Relaxed structures from a DFT study of CH3N(C)CHCHN(CH2)CH2 adsorbed on Ni-terminated δ-Ni2Si(100) (axes b < a < c)

They can include metastable forms and reference structures, such as a clean host or a free molecule. Learned potentials proposed many of the starting structures, and made any amorphous part.

A slab (C6H9N2Ni48Si24), relaxed in rev-vdW-DF2 with the first 32 atoms held:
89
Lattice="10.2355 0 0 -0.551 10.2207 0 0 0 25" pbc="T T F"
Ni 0.311 1.679 6
Ni 7.85 4.234 6
Ni 5.154 6.789 6
Ni 2.457 9.344 6
Ni 4.737 0.949 6.646
Ni 2.041 3.504 6.646
Ni 9.58 6.059 6.646
Ni 6.883 8.614 6.646
Si 9.008 0.055 6.872
Si 6.311 2.61 6.872
Si 3.615 5.165 6.872
Si 0.918 7.72 6.872
Si 2.542 1.332 7.232
Si -0.155 3.887 7.232
Si 7.384 6.443 7.232
Si 4.687 8.998 7.232
Ni 8.507 2.226 7.459
Ni 5.81 4.782 7.459
Ni 3.114 7.337 7.459
Ni 0.417 9.892 7.459
Ni 6.777 0.401 8.104
Ni 4.081 2.956 8.104
Ni 1.384 5.511 8.104
Ni 8.923 8.067 8.104
Ni 0.762 2.154 8.508
Ni 8.3 4.709 8.508
Ni 5.604 7.264 8.508
Ni 2.907 9.819 8.508
Ni 9.268 0.329 9.154
Ni 6.571 2.884 9.154
Ni 3.874 5.439 9.154
Ni 1.178 7.994 9.154
Si 5.004 1.2 9.343
Si 2.288 3.785 9.305
Si 9.832 6.34 9.356
Si 7.14 8.878 9.385
Si 6.049 5.044 9.736
Si 8.747 2.471 9.755
Si 3.347 7.572 9.79
Si 0.655 10.135 9.782
Ni 2.814 1.606 9.889
Ni 0.071 4.141 9.921
Ni 7.616 6.693 9.948
Ni 4.914 9.236 9.995
Ni 7.232 0.787 10.537
Ni 1.772 5.949 10.514
Ni 9.336 8.517 10.535
Ni 4.493 3.491 10.65
Ni 0.391 1.729 10.996
Ni 7.879 4.312 11.003
Ni 2.484 9.391 11.047
Ni 5.203 6.706 11.118
Ni 2.03 3.513 11.531
Ni 4.715 0.949 11.634
Ni 9.563 6.047 11.589
Ni 6.797 8.637 11.65
Si 6.337 2.643 11.758
Ni 8.563 2.228 12.126
Si 2.451 1.331 12.15
Si 3.588 5.084 12.244
Ni 3.04 7.257 12.179
Ni 0.361 9.874 12.237
Si -0.138 3.901 12.268
Si 7.361 6.447 12.279
Si 0.836 7.661 12.297
Si 4.61 8.856 12.311
Si 8.362 10.207 12.296
Ni 5.883 4.696 12.583
Ni 1.375 5.473 12.899
Ni 8.879 8.042 12.899
Ni 6.785 0.749 13.011
Ni 3.939 2.881 13.043
C 5.115 0.039 13.507
C 6.616 4.222 14.411
H 7.707 4.289 14.489
N 4.328 0.339 14.578
H 1.9 9.581 14.692
C 3.955 1.679 14.85
C 6.978 1.796 14.768
N 6.157 2.937 14.84
H 8.025 2.083 14.907
C 4.763 2.829 14.915
H 6.115 5.011 14.996
H 3.331 8.557 15.001
C 2.899 9.55 15.173
H 2.985 1.753 15.348
H 4.291 3.71 15.361
H 6.659 1.029 15.483
H 2.795 9.734 16.252

A slab (C6H9N2Ni48Si24), relaxed in rev-vdW-DF2 with the first 32 atoms held:
89
Lattice="10.2355 0 0 -0.551 10.2207 0 0 0 25" pbc="T T F"
Ni 0.311 1.679 6
Ni 7.85 4.234 6
Ni 5.154 6.789 6
Ni 2.457 9.344 6
Ni 4.737 0.949 6.646
Ni 2.041 3.504 6.646
Ni 9.58 6.059 6.646
Ni 6.883 8.614 6.646
Si 9.008 0.055 6.872
Si 6.311 2.61 6.872
Si 3.615 5.165 6.872
Si 0.918 7.72 6.872
Si 2.542 1.332 7.232
Si -0.155 3.887 7.232
Si 7.384 6.443 7.232
Si 4.687 8.998 7.232
Ni 8.507 2.226 7.459
Ni 5.81 4.782 7.459
Ni 3.114 7.337 7.459
Ni 0.417 9.892 7.459
Ni 6.777 0.401 8.104
Ni 4.081 2.956 8.104
Ni 1.384 5.511 8.104
Ni 8.923 8.067 8.104
Ni 0.762 2.154 8.508
Ni 8.3 4.709 8.508
Ni 5.604 7.264 8.508
Ni 2.907 9.819 8.508
Ni 9.268 0.329 9.154
Ni 6.571 2.884 9.154
Ni 3.874 5.439 9.154
Ni 1.178 7.994 9.154
Si 4.992 1.218 9.319
Si 2.29 3.783 9.328
Si 7.144 8.869 9.31
Si 9.837 6.34 9.394
Si 6.059 5.042 9.716
Si 8.752 2.481 9.761
Si 3.348 7.561 9.81
Si 0.662 10.137 9.779
Ni 2.802 1.6 9.935
Ni 0.075 4.146 9.95
Ni 4.915 9.233 9.904
Ni 7.616 6.689 9.962
Ni 7.22 0.794 10.523
Ni 1.781 5.966 10.538
Ni 9.345 8.517 10.541
Ni 4.519 3.512 10.608
Ni 0.38 1.713 11.046
Ni 7.838 4.297 11.021
Ni 5.177 6.64 11.137
Ni 2.496 9.378 11.051
Ni 2.049 3.495 11.549
Ni 6.805 8.555 11.52
Ni 4.731 0.911 11.552
Ni 9.53 6.057 11.645
Si 6.259 2.557 11.877
Si 9.001 0.042 12.029
Ni 8.489 2.238 12.147
Ni 3.057 7.297 12.248
Si 4.626 8.946 12.206
Ni 0.417 9.835 12.246
Si 2.505 1.31 12.251
Si -0.147 3.874 12.279
Si 3.595 5.083 12.253
Si 7.337 6.388 12.292
Si 0.811 7.619 12.346
Ni 5.862 4.648 12.665
Ni 6.786 0.307 12.904
Ni 1.383 5.446 12.908
Ni 4.021 2.84 12.964
Ni 8.761 8.113 12.971
C 7.669 9.423 13.757
C 6.321 4.132 14.56
H 7.393 4.287 14.74
H 7.933 2.158 14.84
C 4.559 2.468 14.825
C 6.675 0.395 14.91
C 6.899 1.804 14.895
N 5.96 2.767 14.918
N 7.292 9.761 15.001
H 4.331 1.462 15.188
H 5.713 4.831 15.156
H 5.201 10.187 15.313
H 3.983 3.229 15.375
H 8.667 8.591 16.023
C 7.718 9.105 16.227
H 6.969 8.363 16.554
H 7.857 9.852 17.022

A slab (C6H9N2Ni48Si24), relaxed in rev-vdW-DF2 with the first 32 atoms held:
89
Lattice="10.2355 0 0 -0.551 10.2207 0 0 0 25" pbc="T T F"
Ni 0.311 1.679 6
Ni 7.85 4.234 6
Ni 5.154 6.789 6
Ni 2.457 9.344 6
Ni 4.737 0.949 6.646
Ni 2.041 3.504 6.646
Ni 9.58 6.059 6.646
Ni 6.883 8.614 6.646
Si 9.008 0.055 6.872
Si 6.311 2.61 6.872
Si 3.615 5.165 6.872
Si 0.918 7.72 6.872
Si 2.542 1.332 7.232
Si -0.155 3.887 7.232
Si 7.384 6.443 7.232
Si 4.687 8.998 7.232
Ni 8.507 2.226 7.459
Ni 5.81 4.782 7.459
Ni 3.114 7.337 7.459
Ni 0.417 9.892 7.459
Ni 6.777 0.401 8.104
Ni 4.081 2.956 8.104
Ni 1.384 5.511 8.104
Ni 8.923 8.067 8.104
Ni 0.762 2.154 8.508
Ni 8.3 4.709 8.508
Ni 5.604 7.264 8.508
Ni 2.907 9.819 8.508
Ni 9.268 0.329 9.154
Ni 6.571 2.884 9.154
Ni 3.874 5.439 9.154
Ni 1.178 7.994 9.154
Si 2.295 3.756 9.204
Si 9.822 6.336 9.325
Si 5.006 1.216 9.394
Si 7.134 8.89 9.378
Si 3.371 7.607 9.707
Si 8.731 2.472 9.79
Si 6.047 5.037 9.782
Si 0.652 10.136 9.783
Ni 2.784 1.563 9.918
Ni 0.093 4.152 9.882
Ni 7.615 6.692 9.963
Ni 4.93 9.255 9.977
Ni 7.193 0.846 10.538
Ni 4.54 3.363 10.548
Ni 9.308 8.532 10.536
Ni 1.86 6.011 10.612
Ni 7.934 4.301 11.035
Ni 0.326 1.722 11.05
Ni 5.1 6.884 11.096
Ni 2.527 9.306 11.051
Ni 2.041 3.483 11.376
Ni 9.654 6.016 11.57
Ni 6.906 8.568 11.631
Ni 4.659 0.967 11.657
Si 3.623 5.213 11.889
Si 0.918 7.699 11.941
Ni 8.432 2.204 12.233
Si -0.17 3.81 12.187
Ni 5.853 4.774 12.173
Ni 0.413 9.901 12.195
Si 2.497 1.365 12.262
Si 6.179 2.542 12.323
Si 7.47 6.442 12.306
Si 4.681 8.991 12.298
Si 8.394 10.209 12.277
Ni 3.079 7.383 12.698
Ni 6.741 0.369 12.904
Ni 3.88 3.12 12.984
Ni 1.451 5.201 13.011
Ni 9.082 8.048 12.982
C 3.091 4.63 13.843
C 3.437 6.841 14.736
C -0.164 7.976 14.745
N 3.614 5.427 14.824
C 0.69 5.675 14.804
C 2.216 7.563 14.756
H 5.712 5.212 14.917
H 9.85 5.486 14.882
N 0.93 7.083 14.902
H 2.309 8.641 14.905
H 0.14 8.998 15
H 4.309 7.398 15.088
H 9.218 7.636 15.351
C 4.815 4.99 15.533
H 1.255 5.121 15.561
H 4.758 3.904 15.68
H 4.889 5.499 16.504

A slab (C6H9N2Ni48Si24), relaxed in rev-vdW-DF2 with the first 32 atoms held:
89
Lattice="10.2355 0 0 -0.551 10.2207 0 0 0 25" pbc="T T F"
Ni 0.311 1.679 6
Ni 7.85 4.234 6
Ni 5.154 6.789 6
Ni 2.457 9.344 6
Ni 4.737 0.949 6.646
Ni 2.041 3.504 6.646
Ni 9.58 6.059 6.646
Ni 6.883 8.614 6.646
Si 9.008 0.055 6.872
Si 6.311 2.61 6.872
Si 3.615 5.165 6.872
Si 0.918 7.72 6.872
Si 2.542 1.332 7.232
Si -0.155 3.887 7.232
Si 7.384 6.443 7.232
Si 4.687 8.998 7.232
Ni 8.507 2.226 7.459
Ni 5.81 4.782 7.459
Ni 3.114 7.337 7.459
Ni 0.417 9.892 7.459
Ni 6.777 0.401 8.104
Ni 4.081 2.956 8.104
Ni 1.384 5.511 8.104
Ni 8.923 8.067 8.104
Ni 0.762 2.154 8.508
Ni 8.3 4.709 8.508
Ni 5.604 7.264 8.508
Ni 2.907 9.819 8.508
Ni 9.268 0.329 9.154
Ni 6.571 2.884 9.154
Ni 3.874 5.439 9.154
Ni 1.178 7.994 9.154
Si 4.989 1.227 9.297
Si 7.151 8.867 9.308
Si 2.299 3.781 9.385
Si 9.824 6.337 9.429
Si 8.738 2.487 9.782
Si 6.039 5.019 9.778
Si 3.337 7.563 9.79
Si 0.646 10.135 9.781
Ni 2.774 1.572 9.933
Ni 4.929 9.249 9.855
Ni 0.084 4.143 9.956
Ni 7.602 6.687 10.007
Ni 7.2 0.847 10.537
Ni 4.487 3.37 10.536
Ni 1.779 5.956 10.545
Ni 9.359 8.503 10.54
Ni 0.361 1.741 11.023
Ni 5.214 6.837 11.029
Ni 2.49 9.36 11.04
Ni 7.895 4.296 11.063
Ni 4.726 0.895 11.505
Ni 6.877 8.636 11.536
Ni 2.059 3.469 11.635
Ni 9.449 6.08 11.696
Si 6.318 2.589 12.094
Si 4.669 8.918 12.116
Si 8.957 0.02 12.156
Ni 8.524 2.216 12.228
Ni 5.751 4.754 12.157
Ni 3.087 7.273 12.229
Si 0.85 7.654 12.246
Ni 0.422 9.896 12.217
Si 2.529 1.315 12.252
Si -0.169 3.912 12.28
Si 3.534 5.052 12.35
Si 7.241 6.548 12.531
Ni 6.677 0.399 12.915
Ni 1.335 5.493 12.912
Ni 8.938 8.191 12.947
Ni 4.156 2.779 12.996
C 5.363 1.581 13.801
C 6.653 6.694 14.467
H 5.579 6.492 14.573
C 8.361 8.359 14.838
C 6.742 0.168 14.924
N 6.965 8.042 14.941
H 4.977 8.598 14.882
C 6.001 8.98 14.931
N 5.588 1.05 15.011
H 7.232 5.959 15.048
H 7.68 0.614 15.276
H 8.947 7.571 15.337
H 8.587 9.337 15.277
H 4.089 2.083 16.005
C 4.924 1.415 16.254
H 4.543 0.516 16.761
H 5.626 1.937 16.926

A slab (C6H9N2Ni48Si24), relaxed in rev-vdW-DF2 with the first 32 atoms held:
89
Lattice="10.2355 0 0 -0.551 10.2207 0 0 0 25" pbc="T T F"
Ni 0.311 1.679 6
Ni 7.85 4.234 6
Ni 5.154 6.789 6
Ni 2.457 9.344 6
Ni 4.737 0.949 6.646
Ni 2.041 3.504 6.646
Ni 9.58 6.059 6.646
Ni 6.883 8.614 6.646
Si 9.008 0.055 6.872
Si 6.311 2.61 6.872
Si 3.615 5.165 6.872
Si 0.918 7.72 6.872
Si 2.542 1.332 7.232
Si -0.155 3.887 7.232
Si 7.384 6.443 7.232
Si 4.687 8.998 7.232
Ni 8.507 2.226 7.459
Ni 5.81 4.782 7.459
Ni 3.114 7.337 7.459
Ni 0.417 9.892 7.459
Ni 6.777 0.401 8.104
Ni 4.081 2.956 8.104
Ni 1.384 5.511 8.104
Ni 8.923 8.067 8.104
Ni 0.762 2.154 8.508
Ni 8.3 4.709 8.508
Ni 5.604 7.264 8.508
Ni 2.907 9.819 8.508
Ni 9.268 0.329 9.154
Ni 6.571 2.884 9.154
Ni 3.874 5.439 9.154
Ni 1.178 7.994 9.154
Si 2.291 3.761 9.213
Si 9.827 6.336 9.31
Si 5.007 1.216 9.389
Si 7.141 8.897 9.372
Si 8.716 2.454 9.807
Si 6.049 5.016 9.782
Si 3.352 7.592 9.769
Si 0.636 10.129 9.791
Ni 2.78 1.577 9.901
Ni 0.07 4.131 9.859
Ni 7.62 6.698 9.924
Ni 4.927 9.248 9.948
Ni 7.179 0.841 10.551
Ni 4.549 3.348 10.582
Ni 1.777 5.975 10.553
Ni 9.324 8.508 10.569
Ni 7.891 4.282 11.041
Ni 5.235 6.855 11.037
Ni 2.506 9.397 11.038
Ni 0.306 1.688 11.084
Ni 1.986 3.5 11.387
Ni 9.609 5.997 11.535
Ni 6.915 8.601 11.613
Ni 4.68 0.982 11.653
Si 3.669 5.198 11.793
Si 0.874 7.639 12.08
Si 2.483 1.324 12.187
Si -0.181 3.851 12.16
Si 7.409 6.422 12.244
Ni 3.108 7.344 12.223
Ni 8.429 2.203 12.26
Ni 5.819 4.75 12.265
Si 4.698 9.006 12.27
Ni 0.4 9.846 12.251
Si 6.152 2.54 12.422
Si 8.408 10.191 12.35
Ni 6.749 0.37 12.925
Ni 3.708 3.147 13.008
Ni 1.634 5.293 13.007
Ni 8.983 7.905 13.015
C 2.147 3.747 13.922
C 1.369 6.212 14.796
H 1.636 7.274 14.786
N 1.423 3.206 14.915
C 9.331 7.175 14.86
N -0.021 6.064 15.057
H 1.271 1.129 15.29
H 2.931 1.805 15.314
C 0.108 3.593 15.271
C 9.714 4.814 15.283
H 8.347 6.941 15.285
H 9.762 8.074 15.327
H 8.647 4.788 15.509
H 1.973 5.675 15.536
C 1.89 1.986 15.602
H 9.743 2.748 15.616
H 1.816 2.124 16.691
